Relaxed structures: ScAuTe2

In ScAuTe2, every Sc atom was replaced by Ga, Y, La or Lu. Each began in the structure of ScAuTe2, and the atoms and the lattice relaxed within its symmetry.

ScAuTe2 (R-3m), unstable to distortion according to a learned potential, relaxed in r2SCAN+SOC:
{"group": "R-3m", "cell": {"a": 4.221, "c": 20.476}, "sites": [["Au", "3b", 0, 0, 0.5], ["Sc", "3a", 0, 0, 0], ["Te", "6c", 0, 0, 0.2506]]}

GaAuTe2 (R-3m), unstable to distortion according to a learned potential, relaxed in r2SCAN:
{"group": "R-3m", "cell": {"a": 4.108, "c": 19.98}, "sites": [["Au", "3b", 0, 0, 0.5], ["Ga", "3a", 0, 0, 0], ["Te", "6c", 0, 0, 0.2502]]}

GaAuTe2 (R-3m), unstable to distortion according to a learned potential, relaxed in PBEsol:
{"group": "R-3m", "cell": {"a": 4.075, "c": 19.725}, "sites": [["Au", "3b", 0, 0, 0.5], ["Ga", "3a", 0, 0, 0], ["Te", "6c", 0, 0, 0.2491]]}

YAuTe2 (R-3m), unstable to distortion according to a learned potential, relaxed in r2SCAN:
{"group": "R-3m", "cell": {"a": 4.409, "c": 20.508}, "sites": [["Au", "3b", 0, 0, 0.5], ["Te", "6c", 0, 0, 0.2467], ["Y", "3a", 0, 0, 0]]}

YAuTe2 (R-3m), unstable to distortion according to a learned potential, relaxed in PBEsol:
{"group": "R-3m", "cell": {"a": 4.351, "c": 20.072}, "sites": [["Au", "3b", 0, 0, 0.5], ["Te", "6c", 0, 0, 0.2451], ["Y", "3a", 0, 0, 0]]}

LaAuTe2 (R-3m), unstable to distortion according to a learned potential, relaxed in r2SCAN:
{"group": "R-3m", "cell": {"a": 4.634, "c": 19.955}, "sites": [["Au", "3b", 0, 0, 0.5], ["La", "3a", 0, 0, 0], ["Te", "6c", 0, 0, 0.243]]}

LaAuTe2 (R-3m), unstable to distortion according to a learned potential, relaxed in PBEsol:
{"group": "R-3m", "cell": {"a": 4.591, "c": 19.197}, "sites": [["Au", "3b", 0, 0, 0.5], ["La", "3a", 0, 0, 0], ["Te", "6c", 0, 0, 0.2417]]}

LuAuTe2 (R-3m), unstable to distortion according to a learned potential, relaxed in r2SCAN:
{"group": "R-3m", "cell": {"a": 4.334, "c": 20.566}, "sites": [["Au", "3b", 0, 0, 0.5], ["Lu", "3a", 0, 0, 0], ["Te", "6c", 0, 0, 0.2486]]}

LuAuTe2 (R-3m), unstable to distortion according to a learned potential, relaxed in PBEsol:
{"group": "R-3m", "cell": {"a": 4.28, "c": 20.179}, "sites": [["Au", "3b", 0, 0, 0.5], ["Lu", "3a", 0, 0, 0], ["Te", "6c", 0, 0, 0.2468]]}

LuAuTe2 (R-3m), unstable to distortion according to a learned potential, relaxed in r2SCAN+SOC:
{"group": "R-3m", "cell": {"a": 4.33, "c": 20.501}, "sites": [["Au", "3b", 0, 0, 0.5], ["Lu", "3a", 0, 0, 0], ["Te", "6c", 0, 0, 0.2483]]}

GaAuTe2 (R-3m), held on the lattice of ScAuTe2, relaxed in r2SCAN:
{"group": "R-3m", "cell": {"a": 4.22, "c": 20.554}, "sites": [["Au", "3b", 0, 0, 0.5], ["Ga", "3a", 0, 0, 0], ["Te", "6c", 0, 0, 0.2488]]}

GaAuTe2 (R-3m), held on the lattice of ScAuTe2, relaxed in PBEsol:
{"group": "R-3m", "cell": {"a": 4.151, "c": 20.313}, "sites": [["Au", "3b", 0, 0, 0.5], ["Ga", "3a", 0, 0, 0], ["Te", "6c", 0, 0, 0.2475]]}
